Relaxed structures from a DFT study of NO on Te's site in free-standing monolayer 2H-MoTe2

They can include metastable forms and reference structures, such as a clean host or a free molecule. Learned potentials proposed many of the starting structures, and made any amorphous part.

A slab (Mo36NOTe71, charge +1), relaxed in r2SCAN+rVV10:
109
Lattice="21.2375 0 0 -10.6187 18.3922 0 0 0 20" pbc="T T F"
Te 0 2.041 8.023
Te -1.785 5.121 8.246
Te 1.785 5.121 8.246
Te 3.546 2.041 8.279
Te 7.076 2.048 8.344
Te 14.162 2.048 8.344
Te 17.692 2.041 8.281
Te 10.619 2.051 8.346
Te 5.322 5.11 8.31
Te 8.853 5.11 8.341
Te 12.385 5.11 8.342
Te 15.916 5.11 8.311
Te -3.548 8.181 8.314
Te 0 8.193 8.287
Te 3.548 8.181 8.314
Te 7.086 8.176 8.334
Te 10.619 8.175 8.343
Te 14.153 8.175 8.334
Te -5.314 11.241 8.338
Te -1.772 11.25 8.327
Te 1.773 11.25 8.328
Te 5.315 11.241 8.338
Te 8.854 11.244 8.348
Te 12.384 11.244 8.349
Te -7.069 14.304 8.336
Te -3.541 14.313 8.348
Te 0 14.315 8.338
Te 3.541 14.313 8.348
Te 7.07 14.304 8.337
Te 10.619 14.317 8.33
Te -5.299 17.372 8.322
Te -1.767 17.38 8.342
Te 1.767 17.38 8.343
Te 5.299 17.372 8.323
Te -8.881 17.395 8.407
Te 8.881 17.395 8.407
Mo -1.662 3.033 9.985
Mo 1.663 3.033 9.984
Mo 0 6.114 10.044
Mo 3.562 0.026 10.117
Mo 7.07 0 10.134
Mo 10.619 0.011 10.141
Mo 14.168 0.001 10.135
Mo 17.677 0.025 10.118
Mo 5.269 3.077 10.11
Mo 8.843 3.071 10.14
Mo 12.395 3.071 10.14
Mo 15.969 3.077 10.111
Mo 3.532 6.112 10.086
Mo 7.073 6.13 10.127
Mo 10.619 6.134 10.14
Mo 14.165 6.131 10.127
Mo 17.706 6.112 10.086
Mo -1.766 9.187 10.104
Mo 1.766 9.187 10.104
Mo 5.311 9.19 10.126
Mo 8.849 9.197 10.138
Mo 12.389 9.196 10.138
Mo 15.927 9.19 10.126
Mo -7.081 12.268 10.139
Mo -3.542 12.259 10.131
Mo 0 12.264 10.126
Mo 3.543 12.259 10.132
Mo 7.082 12.268 10.139
Mo 10.619 12.285 10.144
Mo -5.321 15.344 10.138
Mo -1.767 15.337 10.137
Mo 1.767 15.336 10.138
Mo 5.321 15.344 10.139
Mo 8.844 15.291 10.146
Mo 12.394 15.29 10.146
Mo 0 0.276 10.176
N 0.001 2.217 10.913
Te -1.723 5.035 11.837
Te 1.724 5.035 11.837
Te 3.418 2.082 11.873
Te 7.041 2.058 11.916
Te 10.619 2.054 11.937
Te 14.197 2.058 11.917
Te 17.82 2.082 11.874
Te 5.283 5.11 11.909
Te 8.84 5.113 11.933
Te 12.397 5.113 11.932
Te 15.955 5.11 11.91
Te -3.523 8.146 11.9
Te 0 8.131 11.881
Te 3.524 8.146 11.9
Te 7.072 8.169 11.929
Te 10.619 8.175 11.937
Te 14.166 8.169 11.929
Te -5.305 11.229 11.927
Te -1.766 11.223 11.914
Te 1.767 11.223 11.914
Te 5.306 11.229 11.927
Te 8.85 11.241 11.933
Te 12.389 11.241 11.933
Te -7.061 14.298 11.947
Te -3.539 14.308 11.925
Te 0 14.303 11.93
Te 3.54 14.308 11.925
Te 7.062 14.298 11.947
Te -8.84 17.39 11.86
Te -5.314 17.391 11.938
Te -1.773 17.381 11.933
Te 1.773 17.381 11.933
Te 5.314 17.39 11.939
Te 8.841 17.39 11.861
O 0.001 1.418 11.977
Te 10.619 14.315 11.964

A slab (Mo36NOTe71, charge +1), relaxed in HSE06:
109
Lattice="21.0747 0 0 -10.5374 18.2512 0 0 0 20" pbc="T T F"
Te 0.035 2.048 8.004
Te 3.522 2.041 8.315
Te -1.756 5.058 8.32
Te 1.773 5.071 8.316
Te -8.791 17.242 8.319
Te 5.226 17.213 8.277
Te 7.033 2.037 8.372
Te 10.535 2.04 8.387
Te 14.043 2.033 8.38
Te 17.533 2.1 8.371
Te 5.29 5.082 8.359
Te 8.794 5.079 8.398
Te 12.3 5.078 8.417
Te 15.798 5.096 8.379
Te -3.511 8.102 8.404
Te 0.004 8.115 8.359
Te 3.525 8.113 8.372
Te 7.04 8.117 8.398
Te 10.545 8.116 8.414
Te 14.047 8.118 8.413
Te -5.274 11.15 8.41
Te 5.278 11.145 8.388
Te 12.298 11.147 8.413
Te -1.761 11.151 8.392
Te 1.757 11.15 8.384
Te 8.792 11.154 8.418
Te -7.033 14.2 8.403
Te -3.517 14.192 8.393
Te -0.008 14.19 8.378
Te 3.51 14.185 8.387
Te 7.027 14.186 8.38
Te 10.556 14.174 8.379
Te -5.264 17.238 8.359
Te -1.758 17.239 8.383
Te 1.746 17.24 8.386
Te 8.829 17.175 8.371
Mo 1.645 2.977 10.017
Mo 3.481 0.015 10.114
Mo 0.08 0.186 10.08
N 19.253 0.975 10.103
Mo -1.555 3.018 10.081
Mo 5.251 3.054 10.136
Mo -0.004 6.048 10.114
Mo 3.515 6.062 10.136
Mo 6.931 18.197 10.097
Mo 7.012 0.01 10.159
Mo 10.53 0.015 10.171
Mo 8.777 3.047 10.178
Mo 12.296 3.03 10.185
Mo 15.782 3.083 10.165
Mo -3.481 6.035 10.164
Mo 7.025 6.083 10.176
Mo 10.54 6.089 10.2
Mo 14.071 6.091 10.199
Mo -1.74 9.11 10.171
Mo 1.76 9.108 10.16
Mo 5.271 9.119 10.178
Mo 8.788 9.124 10.2
Mo 12.297 9.127 10.209
Mo 15.808 9.117 10.198
Mo -3.514 12.166 10.186
Mo 0 12.167 10.173
Mo 3.522 12.153 10.172
Mo 7.017 12.174 10.185
Mo 10.554 12.181 10.199
Mo 14.044 12.173 10.198
Mo -5.274 15.23 10.171
Mo -1.756 15.21 10.173
Mo 1.748 15.204 10.165
Mo 8.805 15.167 10.165
Mo -8.807 15.259 10.164
Mo 5.276 15.251 10.151
Mo 3.552 18.236 10.15
O 0.108 2.089 10.962
Te 6.988 2.037 11.946
Te 3.407 2.055 11.875
Te 17.615 2.057 11.869
Te -1.68 4.989 11.943
Te 1.727 4.964 11.875
Te 5.251 5.059 11.944
Te 0.016 8.064 11.937
Te 3.503 8.075 11.946
Te 3.52 14.199 11.938
Te 1.763 17.242 11.938
Te -8.812 17.344 11.942
Te -5.302 17.274 11.937
Te 8.833 17.269 11.868
Te 10.528 2.029 11.971
Te 14.066 2.01 11.956
Te 8.772 5.067 11.975
Te 12.304 5.062 11.975
Te 15.84 5.073 11.982
Te -3.484 8.076 11.956
Te 7.019 8.104 11.975
Te 10.538 8.111 11.996
Te 14.06 8.112 11.995
Te -1.748 11.141 11.963
Te 1.758 11.137 11.953
Te 5.265 11.144 11.971
Te -5.264 11.156 11.981
Te 8.779 11.165 11.976
Te 12.299 11.161 11.995
Te -7.041 14.237 11.956
Te -3.519 14.208 11.962
Te -0.001 14.195 11.962
Te 7.018 14.218 11.956
Te 10.558 14.223 11.982
Te -1.77 17.246 11.953
Te 5.267 17.236 11.981

A slab (Mo36NOTe71, charge +1, net moment 2 μB), relaxed in HSE06:
109
Lattice="21.0747 0 0 -10.5374 18.2512 0 0 0 20" pbc="T T F"
Te 0.066 2.066 7.982
Te 3.534 2.05 8.309
Te 17.55 2.06 8.334
Te -1.749 5.038 8.331
Te 1.786 5.078 8.309
Te 5.297 5.086 8.348
Te 0.006 8.113 8.349
Te -5.265 17.242 8.349
Te 5.22 17.209 8.295
Te 8.803 17.212 8.334
Te -8.805 17.259 8.332
Te 7.037 2.038 8.372
Te 10.541 2.035 8.384
Te 14.056 2.02 8.394
Te 8.798 5.078 8.39
Te 12.303 5.071 8.399
Te 15.812 5.077 8.37
Te -3.507 8.098 8.386
Te 3.527 8.118 8.371
Te 7.041 8.122 8.39
Te 10.548 8.117 8.397
Te 14.054 8.113 8.398
Te -1.76 11.149 8.388
Te -5.273 11.151 8.396
Te 1.757 11.151 8.384
Te 5.277 11.154 8.384
Te 8.786 11.16 8.398
Te 12.296 11.156 8.398
Te -7.034 14.207 8.385
Te -3.518 14.195 8.389
Te -0.009 14.19 8.379
Te 3.505 14.187 8.394
Te 7.022 14.205 8.395
Te 10.547 14.197 8.37
Te -1.758 17.24 8.384
Te 1.745 17.235 8.395
Mo 1.645 2.978 10.01
Mo 3.495 0.029 10.109
Mo 0.034 0.233 10.078
Mo -1.537 2.956 10.078
Mo 5.256 3.066 10.133
Mo 0.015 6.054 10.109
Mo 3.527 6.062 10.133
Mo 6.904 18.181 10.137
Mo 7.007 0.008 10.157
Mo 10.529 0.015 10.174
N 19.178 0.934 10.165
Mo 8.785 3.047 10.173
Mo 12.299 3.035 10.18
Mo 15.835 3.052 10.157
Mo -3.488 6.042 10.153
Mo 7.029 6.086 10.168
Mo 10.548 6.091 10.185
Mo 14.071 6.079 10.18
Mo -5.259 9.115 10.182
Mo -1.74 9.102 10.163
Mo 1.755 9.106 10.156
Mo 5.275 9.126 10.173
Mo 8.793 9.131 10.185
Mo 12.299 9.128 10.189
Mo -7.029 12.181 10.182
Mo -3.518 12.164 10.177
Mo -0.002 12.166 10.172
Mo 3.521 12.153 10.174
Mo 7.023 12.175 10.18
Mo 10.542 12.188 10.18
Mo -8.805 15.25 10.153
Mo -5.282 15.235 10.163
Mo -1.758 15.209 10.172
Mo 1.741 15.2 10.173
Mo 8.805 15.231 10.157
Mo 5.262 15.253 10.167
Mo 3.547 18.225 10.167
O 0.12 2.098 10.992
Te 6.994 2.04 11.939
Te 14.081 2.017 11.945
Te 3.417 2.061 11.873
Te 17.606 2.057 11.941
Te -1.679 4.964 11.908
Te 1.737 4.971 11.872
Te 5.262 5.066 11.944
Te -3.484 8.074 11.95
Te 0.012 8.061 11.936
Te 3.508 8.079 11.939
Te 3.511 14.192 11.949
Te 7.032 14.228 11.944
Te 1.752 17.238 11.949
Te -5.307 17.273 11.936
Te 8.828 17.26 11.942
Te -8.834 17.356 11.907
Te 10.534 2.033 11.97
Te 8.781 5.072 11.964
Te 12.308 5.066 11.968
Te 15.84 5.064 11.96
Te 7.027 8.11 11.964
Te 10.544 8.115 11.979
Te 14.062 8.107 11.973
Te -1.754 11.136 11.954
Te 1.755 11.133 11.951
Te 5.271 11.149 11.969
Te -5.269 11.153 11.967
Te 8.785 11.167 11.969
Te 12.296 11.166 11.973
Te -7.043 14.238 11.95
Te -3.527 14.207 11.954
Te -0.01 14.19 11.967
Te 10.549 14.227 11.96
Te -1.775 17.246 11.952
Te 5.248 17.225 12.018

A slab (Mo36NOTe71, charge +1), relaxed in HSE06:
109
Lattice="21.0747 0 0 -10.5374 18.2512 0 0 0 20" pbc="T T F"
Te 0.035 2.048 8.006
Te 3.52 2.041 8.315
Te -1.756 5.057 8.32
Te 1.771 5.07 8.315
Te -8.791 17.243 8.32
Te 5.227 17.213 8.276
Te 7.032 2.037 8.371
Te 10.534 2.04 8.385
Te 14.043 2.034 8.379
Te 17.534 2.101 8.371
Te 5.289 5.082 8.358
Te 8.793 5.08 8.396
Te 12.299 5.079 8.415
Te 15.798 5.096 8.378
Te -3.511 8.102 8.402
Te 0.004 8.114 8.359
Te 3.524 8.113 8.371
Te 7.04 8.117 8.396
Te 10.545 8.117 8.412
Te 14.048 8.118 8.412
Te 5.278 11.145 8.386
Te 12.298 11.148 8.412
Te -5.274 11.15 8.409
Te -1.76 11.151 8.391
Te 1.757 11.15 8.382
Te 8.792 11.155 8.416
Te -7.032 14.201 8.402
Te -3.517 14.193 8.391
Te -0.008 14.191 8.377
Te 3.51 14.185 8.384
Te 7.027 14.187 8.379
Te 10.556 14.176 8.378
Te -5.264 17.239 8.358
Te -1.758 17.24 8.381
Te 1.746 17.241 8.384
Te 8.83 17.177 8.371
Mo 1.645 2.977 10.019
Mo 3.481 0.015 10.114
Mo 0.08 0.187 10.082
N 19.253 0.975 10.103
Mo -1.555 3.017 10.082
Mo 5.251 3.054 10.135
Mo -0.003 6.048 10.115
Mo 3.514 6.062 10.135
Mo 5.276 15.251 10.149
Mo 3.552 18.237 10.149
Mo 6.93 18.197 10.096
Mo 7.012 0.012 10.158
Mo 10.53 0.015 10.169
Mo 8.776 3.048 10.176
Mo 12.295 3.032 10.183
Mo 15.782 3.084 10.164
Mo -3.482 6.036 10.164
Mo 7.025 6.084 10.175
Mo 10.54 6.09 10.198
Mo 14.07 6.091 10.197
Mo -1.74 9.11 10.171
Mo 1.76 9.109 10.158
Mo 5.271 9.119 10.176
Mo 8.787 9.125 10.198
Mo 12.297 9.128 10.207
Mo 15.808 9.117 10.196
Mo -3.513 12.167 10.185
Mo 0.001 12.167 10.171
Mo 3.522 12.153 10.17
Mo 7.017 12.174 10.183
Mo 10.554 12.182 10.197
Mo 14.044 12.173 10.196
Mo -5.273 15.231 10.17
Mo -1.756 15.211 10.171
Mo 1.749 15.205 10.163
Mo 8.806 15.168 10.164
Mo -8.806 15.259 10.164
O 0.107 2.09 10.963
Te 6.989 2.038 11.945
Te 3.407 2.055 11.876
Te 17.615 2.058 11.869
Te -1.68 4.99 11.943
Te 1.727 4.965 11.876
Te 5.251 5.059 11.943
Te 0.016 8.065 11.936
Te 3.503 8.075 11.945
Te 3.52 14.199 11.937
Te 1.763 17.242 11.936
Te -8.812 17.343 11.942
Te -5.301 17.275 11.936
Te 8.833 17.269 11.869
Te 10.528 2.03 11.969
Te 14.065 2.011 11.954
Te 8.772 5.068 11.973
Te 12.303 5.062 11.974
Te 15.839 5.074 11.981
Te -3.484 8.077 11.955
Te 7.019 8.105 11.973
Te 10.537 8.112 11.994
Te 14.059 8.112 11.994
Te -1.747 11.142 11.961
Te 1.758 11.138 11.952
Te 5.265 11.145 11.969
Te -5.263 11.157 11.98
Te 8.779 11.165 11.974
Te 12.299 11.162 11.994
Te -7.04 14.237 11.955
Te -3.518 14.209 11.961
Te 0 14.195 11.96
Te 7.018 14.217 11.954
Te 10.558 14.223 11.981
Te -1.769 17.247 11.952
Te 5.266 17.236 11.98

A slab (Mo36NOTe71, net moment 1 μB), relaxed in HSE06:
109
Lattice="21.0747 0 0 -10.5374 18.2512 0 0 0 20" pbc="T T F"
Te 0.052 2.058 7.995
Te 3.517 2.039 8.333
Te -1.758 5.053 8.335
Te 1.768 5.069 8.333
Te -8.797 17.244 8.335
Te 5.246 17.224 8.319
Te 7.03 2.033 8.391
Te 10.536 2.035 8.406
Te 14.048 2.03 8.404
Te 17.531 2.096 8.369
Te 5.283 5.078 8.377
Te 8.79 5.075 8.413
Te 12.299 5.074 8.426
Te 15.799 5.095 8.392
Te -3.508 8.104 8.412
Te 0.003 8.115 8.376
Te 3.519 8.113 8.391
Te 7.034 8.117 8.413
Te 10.544 8.115 8.423
Te 14.051 8.121 8.419
Te 5.274 11.149 8.406
Te -5.269 11.153 8.42
Te -1.757 11.153 8.408
Te 1.758 11.153 8.405
Te 8.787 11.156 8.425
Te 12.302 11.15 8.419
Te -7.029 14.203 8.412
Te -3.513 14.195 8.409
Te -0.003 14.193 8.401
Te 3.513 14.192 8.41
Te 7.026 14.193 8.405
Te 10.556 14.177 8.392
Te -5.264 17.238 8.376
Te -1.755 17.239 8.404
Te 1.754 17.239 8.41
Te 8.825 17.176 8.369
Mo 1.639 2.974 10.031
Mo 3.484 0.01 10.13
Mo 0.062 0.18 10.096
N 19.276 0.99 10.116
Mo -1.57 3.006 10.096
Mo -0.006 6.054 10.13
Mo 6.955 18.211 10.136
Mo 7.012 0.008 10.178
Mo 10.533 0.012 10.192
Mo 8.776 3.044 10.194
Mo 12.294 3.034 10.199
Mo 5.25 3.052 10.154
Mo 15.793 3.083 10.178
Mo -3.487 6.048 10.175
Mo 3.513 6.063 10.154
Mo 7.022 6.082 10.19
Mo 10.539 6.088 10.208
Mo 14.064 6.096 10.204
Mo -5.264 9.121 10.205
Mo -1.742 9.114 10.185
Mo 1.757 9.11 10.178
Mo 5.267 9.12 10.194
Mo 8.786 9.126 10.208
Mo 12.299 9.128 10.213
Mo -7.026 12.175 10.205
Mo -3.511 12.168 10.199
Mo 0.001 12.168 10.192
Mo 3.521 12.158 10.192
Mo 7.018 12.172 10.199
Mo 10.555 12.174 10.204
Mo -8.799 15.249 10.175
Mo -5.272 15.228 10.185
Mo -1.755 15.21 10.192
Mo 1.75 15.205 10.189
Mo 5.273 15.25 10.178
Mo 8.811 15.178 10.178
Mo 3.55 18.235 10.178
O 0.114 2.095 10.975
Te 3.402 2.05 11.889
Te 17.604 2.074 11.935
Te -1.693 4.982 11.948
Te 1.72 4.963 11.889
Te -8.825 17.336 11.947
Te 8.842 17.25 11.935
Te 6.987 2.035 11.962
Te 10.531 2.03 11.986
Te 14.074 2.02 11.968
Te 5.248 5.058 11.959
Te 8.773 5.068 11.985
Te 12.304 5.066 11.986
Te 15.831 5.078 11.983
Te -3.486 8.079 11.969
Te 0.01 8.063 11.953
Te 3.5 8.075 11.962
Te 7.019 8.105 11.985
Te 10.539 8.113 11.999
Te 14.06 8.115 12
Te -1.75 11.141 11.977
Te 1.757 11.138 11.971
Te 5.267 11.147 11.986
Te -5.263 11.157 11.989
Te 8.783 11.164 11.986
Te 12.301 11.161 11.999
Te -7.04 14.234 11.969
Te -3.52 14.207 11.977
Te -0.001 14.195 11.981
Te 3.522 14.202 11.964
Te 7.03 14.22 11.968
Te 10.556 14.213 11.984
Te -1.769 17.246 11.971
Te 1.766 17.243 11.963
Te 5.282 17.245 12.005
Te -5.306 17.27 11.953

A slab (Mo36NOTe71, net moment 1 μB), relaxed in HSE06:
109
Lattice="21.0747 0 0 -10.5374 18.2512 0 0 0 20" pbc="T T F"
Te 0.05 2.061 7.975
Te 3.534 2.023 8.332
Te 1.763 5.089 8.334
Te 7.035 2.023 8.398
Te 10.533 2.03 8.414
Te 14.034 2.026 8.412
Te 17.502 2.103 8.372
Te -1.764 5.056 8.366
Te 5.275 5.073 8.385
Te 8.784 5.07 8.416
Te 12.292 5.071 8.43
Te 15.792 5.101 8.404
Te -3.509 8.118 8.413
Te 0 8.124 8.385
Te 3.515 8.122 8.396
Te 7.027 8.113 8.417
Te 10.54 8.113 8.427
Te 14.05 8.123 8.421
Te 5.269 11.148 8.414
Te 12.304 11.147 8.423
Te -5.265 11.155 8.427
Te -1.753 11.159 8.418
Te 1.76 11.161 8.415
Te 8.782 11.15 8.429
Te -7.015 14.193 8.411
Te -3.507 14.195 8.42
Te 0.004 14.197 8.414
Te 3.521 14.202 8.427
Te 7.015 14.181 8.411
Te 10.558 14.167 8.405
Te 8.818 17.149 8.377
Te -8.799 17.239 8.376
Te -5.259 17.231 8.386
Te -1.747 17.236 8.414
Te 1.766 17.241 8.427
Te 5.272 17.239 8.358
Mo 1.652 2.979 10.027
Mo 3.501 0.006 10.143
Mo 0.056 0.221 10.138
Mo -1.554 2.993 10.13
Mo -0.006 6.069 10.141
Mo 7.02 0.001 10.188
Mo 10.538 0.01 10.205
O 19.29 1.004 10.18
Mo 5.256 3.041 10.158
Mo 8.773 3.04 10.201
Mo 12.284 3.033 10.209
Mo 15.762 3.085 10.19
Mo -3.502 6.078 10.186
Mo 3.507 6.075 10.158
Mo 7.017 6.078 10.194
Mo 10.533 6.084 10.211
Mo 14.052 6.102 10.209
Mo -5.264 9.123 10.211
Mo -1.745 9.121 10.195
Mo 1.756 9.118 10.187
Mo 5.263 9.119 10.201
Mo 8.779 9.121 10.211
Mo 12.298 9.127 10.216
Mo -7.023 12.173 10.212
Mo -3.507 12.169 10.209
Mo 0.004 12.172 10.204
Mo 3.523 12.162 10.205
Mo 7.013 12.163 10.209
Mo 10.553 12.16 10.209
Mo 8.794 15.145 10.191
Mo -8.776 15.213 10.188
Mo -5.27 15.22 10.197
Mo -1.749 15.211 10.204
Mo 1.755 15.208 10.205
Mo 5.283 15.251 10.2
Mo 3.555 18.241 10.2
Mo 6.978 18.226 10.175
N 0.111 2.093 10.859
Te 3.41 2.046 11.896
Te -1.702 5.003 11.949
Te 1.719 4.971 11.891
Te -8.811 17.316 11.946
Te 6.99 2.03 11.971
Te 10.525 2.03 11.997
Te 14.055 2.025 11.989
Te 17.553 2.104 11.976
Te 5.243 5.055 11.96
Te 8.767 5.066 11.989
Te 12.295 5.068 11.992
Te 15.815 5.091 11.99
Te -3.491 8.097 11.986
Te 0.009 8.074 11.965
Te 3.497 8.08 11.972
Te 7.015 8.1 11.989
Te 10.535 8.11 12
Te 14.056 8.118 12.005
Te -1.747 11.146 11.989
Te 1.759 11.143 11.983
Te 5.264 11.141 11.997
Te -5.262 11.156 11.996
Te 8.78 11.154 11.993
Te 12.303 11.154 12.004
Te -7.024 14.218 11.99
Te -3.514 14.206 11.988
Te 0.003 14.197 11.996
Te 3.526 14.204 11.98
Te 7.023 14.199 11.991
Te 10.561 14.191 11.991
Te -1.763 17.244 11.985
Te 1.77 17.244 11.981
Te 8.841 17.192 11.973
Te -5.296 17.264 11.967
Te 5.295 17.252 12.025

A slab (Mo36NOTe71, charge -1), relaxed in r2SCAN+rVV10:
109
Lattice="21.2375 0 0 -10.6187 18.3922 0 0 0 20" pbc="T T F"
Te 0.075 2.09 7.949
Te 3.55 2.045 8.36
Te 7.084 2.041 8.424
Te 10.617 2.046 8.44
Te 14.153 2.047 8.438
Te 17.645 2.136 8.384
Te -1.778 5.084 8.393
Te 1.778 5.12 8.359
Te 5.315 5.113 8.41
Te 8.85 5.108 8.444
Te 15.913 5.144 8.42
Te -3.533 8.177 8.437
Te 0.001 8.181 8.407
Te 3.54 8.181 8.424
Te 7.079 8.176 8.444
Te 14.162 8.188 8.446
Te -5.302 11.244 8.448
Te -1.764 11.244 8.443
Te 1.775 11.246 8.441
Te 5.311 11.238 8.44
Te 12.402 11.236 8.448
Te -7.074 14.309 8.435
Te -3.535 14.309 8.445
Te 0.006 14.309 8.438
Te 3.552 14.314 8.45
Te 7.08 14.299 8.438
Te 10.642 14.273 8.419
Te 8.907 17.28 8.389
Te -8.878 17.375 8.399
Te -5.306 17.369 8.407
Te -1.762 17.372 8.44
Te 1.783 17.376 8.449
Te 5.326 17.38 8.387
Te 12.387 5.111 8.453
Te 10.621 8.176 8.452
Te 8.85 11.238 8.454
Mo 1.633 2.989 10.055
Mo 3.526 0.006 10.171
Mo 7.07 0 10.22
Mo 10.622 0.01 10.235
Mo 0.054 0.245 10.158
O 19.443 1.012 10.182
Mo -1.541 2.996 10.154
Mo 5.299 3.072 10.193
Mo 8.842 3.061 10.233
Mo 12.384 3.057 10.238
Mo 15.893 3.125 10.216
Mo -0.003 6.117 10.17
Mo 3.54 6.121 10.193
Mo 7.071 6.126 10.227
Mo 10.614 6.132 10.242
Mo 14.161 6.148 10.237
Mo 17.691 6.125 10.215
Mo -5.298 9.199 10.24
Mo -1.755 9.189 10.226
Mo 1.767 9.188 10.22
Mo 5.301 9.193 10.233
Mo 8.847 9.193 10.242
Mo 12.394 9.198 10.245
Mo -7.07 12.271 10.24
Mo -3.533 12.264 10.238
Mo 0.005 12.268 10.234
Mo 3.55 12.261 10.236
Mo 7.069 12.262 10.239
Mo 10.634 12.255 10.238
Mo -5.311 15.344 10.226
Mo -1.761 15.33 10.234
Mo 1.772 15.328 10.235
Mo 8.884 15.263 10.217
Mo 12.379 15.318 10.216
Mo 5.326 15.371 10.229
Mo 3.585 18.384 10.228
Mo 7.053 18.379 10.201
N 0.107 2.109 10.937
Te 3.421 2.067 11.93
Te 1.73 4.997 11.93
Te 7.041 2.045 12.01
Te 10.611 2.045 12.033
Te 14.179 2.046 12.021
Te 17.703 2.129 12.031
Te -1.719 5.02 11.973
Te 5.283 5.094 12.002
Te 8.836 5.104 12.027
Te 12.392 5.109 12.028
Te 15.935 5.132 12.029
Te 0.008 8.128 12.003
Te 3.522 8.141 12.011
Te -3.516 8.155 12.021
Te 7.068 8.165 12.027
Te 10.618 8.174 12.036
Te 14.168 8.182 12.038
Te -5.3 11.245 12.033
Te -1.759 11.231 12.024
Te 1.773 11.23 12.02
Te 5.307 11.233 12.034
Te 8.85 11.243 12.029
Te 12.401 11.243 12.037
Te -7.084 14.334 12.023
Te -3.543 14.319 12.023
Te 0.006 14.309 12.031
Te 3.558 14.319 12.017
Te 7.092 14.322 12.022
Te 10.642 14.299 12.031
Te 8.927 17.334 12.029
Te -5.346 17.401 12.004
Te -1.777 17.379 12.02
Te 1.789 17.38 12.017
Te -8.902 17.457 11.971
Te 5.35 17.394 12.051

A slab (Mo36NOTe71, charge -1), relaxed in r2SCAN+rVV10:
109
Lattice="21.2375 0 0 -10.6187 18.3922 0 0 0 20" pbc="T T F"
Te 0.001 2.11 8.001
Te -1.789 5.18 8.205
Te 1.79 5.18 8.205
Te 3.523 2.038 8.265
Te 7.058 2.043 8.345
Te 10.619 2.047 8.347
Te 14.18 2.043 8.345
Te 17.715 2.038 8.264
Te 5.309 5.11 8.302
Te 8.848 5.101 8.34
Te 12.391 5.101 8.34
Te 15.93 5.11 8.302
Te -3.544 8.208 8.293
Te 0 8.235 8.263
Te 3.545 8.208 8.293
Te 7.077 8.171 8.328
Te 10.619 8.164 8.336
Te 14.162 8.171 8.328
Te -5.304 11.248 8.322
Te 5.305 11.248 8.322
Te 8.837 11.227 8.348
Te 12.402 11.227 8.348
Te -1.771 11.278 8.314
Te 1.772 11.278 8.313
Te 10.619 14.248 8.306
Te -7.078 14.297 8.312
Te 0 14.335 8.332
Te 7.079 14.297 8.311
Te -5.352 17.38 8.328
Te -1.781 17.388 8.346
Te 1.782 17.388 8.345
Te 5.353 17.38 8.328
Te -3.556 14.332 8.353
Te 3.557 14.332 8.353
Te -8.977 17.382 8.46
Te 8.979 17.382 8.46
Mo -1.667 3.114 9.942
Mo 1.668 3.114 9.943
Mo 0 6.158 10.012
Mo 3.52 0.035 10.119
Mo 10.619 0.011 10.139
Mo 17.719 0.035 10.119
Mo 5.247 3.079 10.098
Mo 8.837 3.063 10.136
Mo 12.401 3.063 10.136
Mo 15.992 3.079 10.098
Mo -3.521 6.148 10.065
Mo 3.522 6.148 10.066
Mo 7.062 6.125 10.117
Mo 10.619 6.125 10.133
Mo 14.176 6.125 10.117
Mo -5.298 9.2 10.112
Mo -1.765 9.216 10.085
Mo 1.766 9.216 10.085
Mo 5.299 9.2 10.112
Mo 8.844 9.175 10.129
Mo 12.395 9.175 10.129
Mo 10.619 12.243 10.13
Mo -7.048 12.267 10.129
Mo -3.541 12.265 10.122
Mo 0.001 12.284 10.115
Mo 3.542 12.264 10.122
Mo 7.049 12.267 10.128
Mo 8.864 15.18 10.133
Mo 12.374 15.18 10.134
Mo -5.351 15.349 10.134
Mo -1.768 15.345 10.134
Mo 1.769 15.345 10.133
Mo 5.353 15.349 10.134
Mo -3.574 18.387 10.132
Mo 3.575 18.387 10.132
Mo 0.001 0.448 10.209
N 0.001 2.328 10.886
Te 3.371 2.098 11.849
Te 17.868 2.098 11.848
Te -1.715 5.08 11.814
Te 1.716 5.08 11.814
Te -8.931 17.356 11.834
Te 8.932 17.355 11.834
Te 7.016 2.056 11.904
Te 10.619 2.052 11.93
Te 14.222 2.056 11.904
Te 5.261 5.114 11.889
Te 8.832 5.109 11.921
Te 12.406 5.109 11.92
Te 15.978 5.114 11.889
Te -3.514 8.167 11.884
Te 0 8.161 11.856
Te 3.515 8.167 11.884
Te 7.059 8.166 11.912
Te 10.619 8.167 11.926
Te 14.179 8.166 11.912
Te -5.295 11.232 11.921
Te -1.763 11.242 11.902
Te 1.764 11.242 11.902
Te 5.296 11.232 11.921
Te 8.834 11.225 11.912
Te 12.404 11.225 11.912
Te -3.556 14.32 11.909
Te 0.001 14.317 11.924
Te 3.557 14.32 11.908
Te -5.366 17.397 11.931
Te -1.787 17.387 11.926
Te 1.788 17.387 11.926
Te 5.367 17.397 11.93
O 0 1.57 11.999
Te 10.619 14.246 11.959
Te -7.077 14.29 11.954
Te 7.078 14.29 11.954
